Relaxed structures from a DFT study of the aqueous equilibrium [YCl2(H2O)6]⁺ ⇌ [YCl2(OH)(H2O)4] + H2O + H⁺

They can include metastable forms and fragments. Learned potentials proposed many of the starting structures.

A dissolved species (2 Cl, 12 H, 6 O and 1 Y atoms, charge +1, singlet), relaxed in B3LYP-D4 in a continuum of water:
21
pbc="F F F"
Y 0.079 0.052 0.06
Cl 0.934 2.202 -1.335
Cl 0.352 -1.3 2.383
O 1.147 -1.71 -1.156
O 0.361 1.791 1.764
O -2.015 1.122 0.508
O 2.492 0.1 0.436
O -1.091 -0.012 -2.082
O -1.566 -1.752 0.002
H -1.657 -2.183 0.869
H -2.003 2.018 0.881
H -0.713 0.613 -2.723
H 2.784 -0.113 1.338
H 2.019 -2.007 -0.85
H 0.747 1.483 2.6
H -1.154 -0.863 -2.546
H -2.469 -1.544 -0.287
H 0.899 2.549 1.483
H -2.706 1.119 -0.174
H 0.646 -2.51 -1.38
H 2.916 0.944 0.21

A dissolved species (2 Cl, 10 H, 5 O and 1 Y atoms, charge +1, singlet), relaxed in B3LYP-D4 in a continuum of water:
18
pbc="F F F"
Y -0.279 0.11 0.218
Cl -1.601 2.426 0.207
Cl -1.02 -2.093 1.485
O -0.228 0.861 2.495
O -2.075 -0.313 -1.278
O 0.827 1.274 -1.552
O 0.616 -1.568 -1.257
O 1.981 -0.07 0.93
H 2.186 -0.138 1.877
H -2.888 0.216 -1.254
H -0.325 0.209 3.209
H 0.326 -2.483 -1.111
H 0.775 2.242 -1.595
H 2.571 -0.695 0.478
H 0.542 -1.417 -2.214
H 1.737 1.041 -1.797
H -0.811 1.604 2.72
H -2.332 -1.205 -1.56

A dissolved species (2 Cl, 12 H, 6 O and 1 Y atoms, charge +1, singlet), relaxed in B3LYP-D4 in a continuum of water:
21
pbc="F F F"
Y 0.038 0.136 0.069
Cl 1.39 1.895 -1.482
Cl -0.126 -0.851 2.612
O 0.983 -1.307 -1.653
O 0.472 2.053 1.491
O -2.096 1.023 0.779
O 2.313 -0.323 0.753
O -1.386 0.488 -1.867
O -1.345 -1.845 -0.072
H -1.187 -2.482 -0.787
H -2.884 0.655 0.347
H -0.928 0.75 -2.681
H 2.473 -0.296 1.71
H 1.614 -0.857 -2.239
H 0.624 1.853 2.429
H -1.984 -0.235 -2.118
H -1.374 -2.361 0.751
H 1.211 2.617 1.21
H -2.276 0.978 1.732
H 1.449 -2.095 -1.33
H 3.019 0.205 0.346

A dissolved species (2 Cl, 8 H, 4 O and 1 Y atoms, charge +1, singlet), relaxed in B3LYP-D4 in a continuum of water:
15
pbc="F F F"
Y -0.486 0.347 0.29
Cl -0.247 2.207 2.076
Cl -3.062 0.286 0.044
O -0.713 -1.511 1.707
O -0.149 -1.057 -1.588
O 1.813 -0.135 0.627
O -0.103 1.97 -1.361
H 0.725 -1.102 -2.01
H -1.515 -1.754 2.197
H -0.232 2.925 -1.238
H 2.46 0.547 0.868
H -0.488 -1.967 -1.573
H 2.267 -0.731 0.009
H -0.31 1.784 -2.292
H 0.04 -1.809 2.244

A dissolved species with 12 outer waters (2 Cl, 36 H, 18 O and 1 Y atoms, charge +1, singlet), relaxed in B3LYP-D4 in a continuum of water:
57
pbc="F F F"
Y 0.639 -0.165 0.503
Cl 0.927 2.114 -1.191
Cl 0.817 -0.955 3.233
O 1.941 -2.126 0.242
O 0.671 1.806 2.016
O -1.557 0.826 0.618
O 2.943 0.428 0.7
O 0.241 -0.91 -1.673
O -1.017 -1.965 0.81
H -1.584 -1.74 1.581
H -1.578 1.81 0.656
H -0.115 -0.471 -2.484
H 3.411 0.079 1.495
H 2.863 -2.266 0.575
H 0.875 1.441 2.896
H 0.106 -1.88 -1.828
H -1.652 -2.085 0.056
H 1.361 2.466 1.841
H -2.194 0.584 -0.104
H 1.485 -2.995 0.316
H 3.185 1.385 0.655
O -3.095 4.379 -1.706
H -2.873 5.267 -2.025
H -2.539 4.247 -0.902
O -1.432 3.597 0.371
H -1.244 4.123 1.163
H -0.562 3.449 -0.055
O -0.404 -3.52 -2.172
H -0.123 -4.001 -1.368
H -1.326 -3.247 -1.974
O -1.817 2.251 -2.866
H -2.306 3.067 -2.596
H -0.983 2.282 -2.352
O 3.948 -0.647 3.044
H 4.429 -0.113 3.694
H 3.037 -0.757 3.394
O -3.193 0.351 -1.491
H -2.745 1.022 -2.071
H -4.103 0.665 -1.374
O 0.308 -4.317 0.451
H -0.304 -3.637 0.816
H 0.381 -5.017 1.116
O -2.437 -0.642 2.857
H -1.634 -0.624 3.408
H -2.263 0.043 2.175
O 3.499 3.096 0.386
H 2.7 3.2 -0.167
H 3.351 3.674 1.152
O -0.819 -0.056 -4.033
H -0.152 0.123 -4.713
H -1.258 0.804 -3.874
O 4.473 -2.558 1.147
H 4.574 -3.455 1.5
H 4.449 -1.97 1.934
O -2.748 -2.322 -1.27
H -2.973 -1.38 -1.47
H -3.585 -2.755 -1.045

A dissolved species with 12 outer waters (2 Cl, 38 H, 19 O and 1 Y atoms, charge +1, singlet), relaxed in B3LYP-D4 in a continuum of water:
60
pbc="F F F"
Y 0.749 0.212 -0.212
Cl 1.761 2.515 -1.732
Cl 0.291 -0.617 2.638
O 1.833 -1.914 0.384
O 0.976 2.186 1.279
O -1.387 1.199 0.339
O 3.193 0.614 0.313
O -0.561 0.592 -2.221
O -0.725 -1.656 -0.542
H -0.873 -2.273 0.215
H -1.63 1.382 1.278
H -0.12 1.249 -2.782
H 3.281 0.831 1.276
H 1.714 -2.071 1.336
H 1.662 2.046 1.972
H -0.873 -0.132 -2.826
H -1.627 -1.535 -0.945
H 1.314 2.912 0.726
H -2.234 1.023 -0.137
H 2.804 -1.985 0.215
H 3.426 1.429 -0.164
O 2.053 -0.673 -2.062
H 1.649 -1.512 -2.396
H 2.094 -0.074 -2.823
O -1.118 3.74 -0.92
H -0.231 3.599 -1.305
H -1.239 2.935 -0.37
O -1.973 1.532 2.992
H -1.657 2.382 3.338
H -1.25 0.898 3.186
O -3.911 -3.163 0.57
H -3.059 -3.151 1.059
H -4.558 -2.781 1.181
O -3.761 1.027 -1.022
H -3.607 1.755 -1.682
H -4.548 1.282 -0.517
O 0.58 -2.875 -2.642
H 0.113 -2.653 -1.802
H 0.876 -3.793 -2.558
O -3.108 3.067 -2.688
H -2.339 3.371 -2.141
H -2.718 2.738 -3.512
O -3.224 -1.581 -1.581
H -3.589 -2.141 -0.855
H -3.527 -0.66 -1.402
O -1.333 -3.14 1.675
H -0.909 -2.472 2.255
H -0.878 -3.976 1.861
O 2.941 1.232 2.932
H 3.561 1.574 3.623
H 2.409 0.526 3.338
O -1.528 -1.411 -3.788
H -2.225 -1.623 -3.131
H -0.827 -2.072 -3.613
O 4.541 -1.757 -0.032
H 4.788 -1.934 -0.952
H 4.292 -0.806 -0.011
O 4.704 2.26 4.741
H 5.263 1.592 5.168
H 4.281 2.73 5.477

A dissolved species (2 Cl, 9 H, 5 O and 1 Y atoms, singlet), relaxed in B3LYP-D4 in a continuum of water:
17
pbc="F F F"
Y -0.384 0.069 -0.072
Cl 0.006 2.591 0.951
Cl -1.016 -2.48 0.669
O -1.758 0.251 1.922
O -2.007 0.537 -1.296
O 1.244 1.215 -1.477
O 0.586 -1.433 -1.727
O 1.577 -0.405 1.297
H 1.972 0.306 1.828
H -2.764 0.788 -1.832
H -1.842 -0.547 2.469
H 0.187 -2.318 -1.687
H 1.513 2.05 -1.057
H 1.588 -1.193 1.863
H 0.566 -1.169 -2.661
H 2.065 0.755 -1.715
H -1.532 0.981 2.523

A dissolved species (2 Cl, 11 H, 6 O and 1 Y atoms, singlet), relaxed in B3LYP-D4 in a continuum of water:
20
pbc="F F F"
Y -0.026 -0.162 -0.005
Cl 2.518 -1.165 -0.157
Cl -2.367 -0.079 1.447
O 0.612 -0.781 2.33
O -0.777 -1.065 -1.844
O -1.358 1.775 -0.787
O 1.264 1.215 -1.634
O -0.585 -2.573 0.31
O 0.797 1.785 1.213
H -0.112 -1.133 2.874
H 1.319 -1.445 2.364
H -0.809 -0.565 -2.67
H -1.513 1.806 -1.744
H -2.237 1.672 -0.382
H 2.089 0.719 -1.779
H 0.857 1.304 -2.51
H -1.354 -2.693 0.891
H -0.925 -2.701 -0.596
H 1.233 2.49 0.709
H 1.374 1.598 1.97

A dissolved species (2 Cl, 7 H, 4 O and 1 Y atoms, singlet), relaxed in B3LYP-D4 in a continuum of water:
14
pbc="F F F"
Y 0.043 0.007 -0.428
Cl 1.079 2.281 0.461
Cl -0.66 -2.548 -0.403
O 2.237 -0.851 -0.062
O -0.486 -0.224 1.941
O -2.177 0.837 -0.394
O 0.159 0.319 -2.481
H 0.134 0.482 -3.428
H -2.496 1.415 -1.106
H -0.565 -1.101 2.348
H 2.406 -1.784 0.145
H -0.04 0.336 2.597
H 2.936 -0.343 0.382
H -2.57 1.174 0.427

A dissolved species with 12 outer waters (2 Cl, 35 H, 18 O and 1 Y atoms, singlet), relaxed in B3LYP-D4 in a continuum of water:
56
pbc="F F F"
Y 0.249 -0.372 0.326
Cl 2.621 -1.773 -0.155
Cl -1.851 -0.145 2.27
O 1.156 -1.091 2.515
O -0.537 -1.07 -1.664
O -1.278 1.498 -0.178
O 1.399 1.081 -1.256
O -0.531 -2.719 0.6
O 1.184 1.508 1.578
H 0.601 -0.708 3.213
H 1.133 -2.065 2.678
H -0.34 -0.465 -2.392
H -1.838 1.461 -1.004
H -1.904 1.439 0.568
H 2.196 0.753 -1.73
H 0.808 1.431 -1.971
H -1.524 -2.745 0.626
H -0.288 -3.212 -0.221
H 0.984 2.379 1.158
H 2.17 1.384 1.526
O 1.197 1.685 4.335
H 1.06 1.633 3.359
H 0.49 1.144 4.718
O -3.106 -1.346 -1.896
H -2.091 -1.304 -1.827
H -3.299 -1.957 -2.623
O -0.205 1.981 -3.284
H -1.14 1.729 -3.098
H 0.019 1.537 -4.115
O -3.252 -2.475 0.625
H -3.322 -2.095 -0.285
H -3.119 -1.694 1.2
O 0.171 -3.576 -1.936
H 1.139 -3.592 -1.887
H -0.059 -2.596 -1.982
O 3.796 0.817 1.51
H 3.625 -0.048 1.088
H 3.86 0.63 2.478
O 3.725 0.547 4.267
H 2.809 0.9 4.382
H 3.672 -0.378 4.549
O 0.756 -3.789 2.757
H 1.488 -4.351 2.459
H 0.232 -3.594 1.944
O 3.653 0.019 -2.492
H 3.444 -0.324 -3.375
H 3.508 -0.741 -1.887
O -2.728 1.334 -2.419
H -3.048 0.404 -2.351
H -3.519 1.918 -2.498
O 0.218 3.761 0.32
H -0.406 3.076 -0.013
H 0.754 4.004 -0.45
O -4.909 2.998 -2.635
H -4.908 3.689 -1.953
H -4.917 3.485 -3.474

A dissolved species with 12 outer waters (2 Cl, 33 H, 17 O and 1 Y atoms, singlet), relaxed in B3LYP-D4 in a continuum of water:
53
pbc="F F F"
Y -0.161 0.03 1.047
Cl 0.446 2.408 2.404
Cl -0.934 -2.53 1.837
O -1.841 0.212 2.771
O -1.686 1.166 -0.057
O 1.401 1.092 -0.446
O -0.05 -1.332 -0.964
O 1.829 -0.637 2.122
H 2.537 0.038 2.247
H -1.436 1.761 -0.784
H -2.366 -0.599 2.867
H -0.864 -1.893 -1.08
H 1.368 2.08 -0.471
H 2.288 -1.506 1.946
H 0.005 -0.774 -1.775
H 2.351 0.796 -0.428
H -2.481 0.944 2.57
O -2.417 -2.642 -1.063
H -2.341 -2.839 -0.111
H -2.946 -1.807 -1.104
O 2.504 -2.39 -1.075
H 1.555 -2.119 -1.075
H 2.627 -2.949 -1.857
O 3.839 -0.019 -0.601
H 3.464 -0.909 -0.801
H 4.271 -0.117 0.261
O 0.741 3.737 -0.525
H -0.028 3.543 -1.106
H 0.416 3.615 0.388
O -3.348 2.189 1.708
H -3.048 3.064 1.997
H -2.729 1.927 0.958
O -1.137 2.858 -2.456
H -0.625 2.097 -2.806
H -2.077 2.636 -2.651
O 3.473 1.531 2.506
H 2.632 2.037 2.474
H 3.942 1.783 1.695
O -3.722 1.963 -2.98
H -3.788 1.193 -2.366
H -4.439 2.558 -2.713
O -3.631 -0.166 -1.172
H -4.398 -0.116 -0.582
H -2.886 0.327 -0.688
O 3.085 -2.94 1.562
H 2.498 -3.664 1.881
H 2.932 -2.896 0.592
O 0.404 0.559 -2.924
H 1.032 0.388 -3.642
H 0.947 0.83 -2.145
O 1.218 -4.79 2.473
H 1.097 -5.544 1.876
H 0.476 -4.183 2.264
